Relaxed crystal structures

CsSmSiS4 (P212121), relaxed in HSEsol:
{"group": "P2_12_12_1", "cell": {"a": 6.397, "b": 6.664, "c": 17.626}, "sites": [["Cs", "4a", -0.0169, 0.0072, 0.0325], ["Sm", "4a", 0.208, 0.52, 0.7277], ["Si", "4a", 0.2105, 0.0156, 0.3333], ["S", "4a", 0.0498, 0.5121, 0.0949], ["S", "4a", 0.0698, 0.7531, 0.8549], ["S", "4a", 0.1072, 0.2485, 0.846], ["S", "4a", 0.1143, 0.068, 0.2203]]}

CsScSnS4 (C2/m), relaxed in HSEsol:
{"group": "C2/m", "cell": {"a": 12.857, "b": 7.374, "c": 8.557, "beta": 104.7}, "sites": [["Cs", "4i", 0.3304, 0, 0.5021], ["Sc", "4i", 0.2472, 0, -0.0062], ["Sn", "4g", 0, 0.2463, 0], ["S", "8j", 0.1942, 0.2484, 0.1702], ["S", "4i", 0.4467, 0, 0.1692], ["S", "4i", 0.9501, 0, 0.1759]]}

CsScSnS4 (P-1), relaxed in HSEsol:
{"group": "P-1", "cell": {"a": 6.387, "b": 7.404, "c": 8.592, "alpha": 77.93, "beta": 83.04, "gamma": 89.9}, "sites": [["Cs", "2i", 0.1916, 0.2493, 0.501], ["Sc", "2i", 0.2523, 0.3826, -0.0041], ["Sn", "2i", 0.2509, 0.8725, -0.0002], ["S", "2i", 0.5503, 0.8376, 0.1697], ["S", "2i", 0.5573, 0.3293, 0.1712], ["S", "2i", 0.0525, 0.082, 0.1683], ["S", "2i", 0.058, 0.5856, 0.1722]]}

CsLuSnS4 (P-1), relaxed in HSEsol:
{"group": "P-1", "cell": {"a": 6.509, "b": 7.581, "c": 8.605, "alpha": 77.75, "beta": 83.18, "gamma": 89.75}, "sites": [["Cs", "2i", 0.1916, 0.2459, 0.5003], ["Lu", "2i", 0.2523, 0.3785, -0.0062], ["Sn", "2i", 0.2513, 0.874, 0.0001], ["S", "2i", 0.5455, 0.8462, 0.1718], ["S", "2i", 0.5636, 0.3205, 0.1749], ["S", "2i", 0.0478, 0.0756, 0.1689], ["S", "2i", 0.067, 0.5921, 0.1764]]}

CsYSnS4 (P-1), relaxed in HSEsol:
{"group": "P-1", "cell": {"a": 6.566, "b": 7.679, "c": 8.608, "alpha": 77.62, "beta": 83.12, "gamma": 89.68}, "sites": [["Cs", "2i", 0.1923, 0.2441, 0.4999], ["Y", "2i", 0.2529, 0.3766, -0.0083], ["Sn", "2i", 0.2514, 0.875, 0.0006], ["S", "2i", 0.5425, 0.8506, 0.1732], ["S", "2i", 0.5662, 0.3163, 0.1758], ["S", "2i", 0.0451, 0.0724, 0.1691], ["S", "2i", 0.0717, 0.5948, 0.1781]]}

KYSnS4 (P-1), relaxed in HSEsol:
{"group": "P-1", "cell": {"a": 6.544, "b": 7.65, "c": 7.977, "alpha": 76.68, "beta": 81.84, "gamma": 89.6}, "sites": [["K", "2i", 0.1845, 0.243, 0.5019], ["Y", "2i", 0.2539, 0.3777, -0.0122], ["Sn", "2i", 0.2529, 0.875, 0.0007], ["S", "2i", 0.5391, 0.8481, 0.1898], ["S", "2i", 0.558, 0.3124, 0.1911], ["S", "2i", 0.0399, 0.0697, 0.184], ["S", "2i", 0.0681, 0.5904, 0.1946]]}

NaYSnS4 (P2/c), relaxed in HSEsol:
{"group": "P2/c", "cell": {"a": 7.167, "b": 7.663, "c": 6.566, "beta": 107.87}, "sites": [["Na", "2e", 0, 0.1412, 0.25], ["Y", "2f", 0.5, 0.3753, 0.25], ["Sn", "2f", 0.5, 0.8741, 0.25], ["S", "4g", 0.2861, 0.3583, 0.5245], ["S", "4g", 0.2877, 0.1074, 0.0059]]}

KScSiS4 (C2/m), relaxed in HSEsol:
{"group": "C2/m", "cell": {"a": 11.176, "b": 7.874, "c": 8.224, "beta": 111.31}, "sites": [["K", "4f", 0.25, 0.25, 0.5], ["Sc", "4g", 0, 0.2546, 0], ["Si", "4i", 0.6624, 0, 0.8581], ["S", "4i", 0.1515, 0, 0.164], ["S", "4i", 0.6646, 0, 0.1181], ["S", "8j", 0.0669, 0.2771, 0.742]]}

KScSnS4 (C2/m), relaxed in HSEsol:
{"group": "C2/m", "cell": {"a": 12.767, "b": 22.101, "c": 8.748, "beta": 119.15}, "sites": [["K", "4i", 0.1702, 0, 0.5064], ["K", "8j", 0.1669, 0.3325, 0.5043], ["Sc", "2a", 0, 0, 0], ["Sc", "2b", 0, 0.5, 0], ["Sc", "4g", 0, 0.3333, 0], ["Sc", "4e", 0.25, 0.25, 0], ["Sn", "4g", 0, 0.1678, 0], ["Sn", "8j", 0.2515, 0.0839, -0.0004], ["S", "4i", 0.8953, 0, 0.1874], ["S", "4i", 0.3901, 0, 0.1838], ["S", "8j", 0.8973, 0.1644, 0.1843], ["S", "8j", 0.8961, 0.3342, 0.1877], ["S", "8j", 0.1462, 0.0837, 0.1868], ["S", "8j", 0.1448, 0.2497, 0.1879], ["S", "8j", 0.1473, 0.4161, 0.1882]]}

KYSnS4 (P21), relaxed in HSEsol:
{"group": "P2_1", "cell": {"a": 6.675, "b": 6.773, "c": 8.655, "beta": 107.49}, "sites": [["K", "2a", 0.2336, 0.507, 0.4377], ["Y", "2a", 0.2778, 0.5069, 0.9495], ["Sn", "2a", 0.2629, 0.0327, 0.1702], ["S", "2a", 0.0463, 0.0547, 0.3371], ["S", "2a", 0.5291, 0.2799, 0.2131], ["S", "2a", 0.4954, 0.7608, 0.1995], ["S", "2a", 0.0356, 0.1323, 0.9145]]}

KYSnS4 (P21/c), relaxed in HSEsol:
{"group": "P2_1/c", "cell": {"a": 7.799, "b": 14.035, "c": 11.946, "beta": 90.07}, "sites": [["K", "4e", 0.1227, 0.6625, 0.7585], ["K", "4e", 0.6233, 0.6661, 0.7598], ["Y", "4e", 0.1221, 0.1052, 0.4223], ["Sn", "4e", 0.6229, 0.098, 0.424], ["Y", "4e", 0.1249, 0.6049, 0.4294], ["Sn", "4e", 0.6185, 0.6081, 0.4372], ["S", "4e", 0.1456, 0.152, 0.2009], ["S", "4e", 0.6132, 0.1523, 0.2113], ["S", "4e", 0.137, 0.4835, 0.1251], ["S", "4e", 0.6171, 0.4783, 0.1175], ["S", "4e", 0.1464, 0.7839, 0.5264], ["S", "4e", 0.6104, 0.7811, 0.5215], ["S", "4e", 0.1378, 0.4156, 0.4233], ["S", "4e", 0.6172, 0.4301, 0.4155]]}
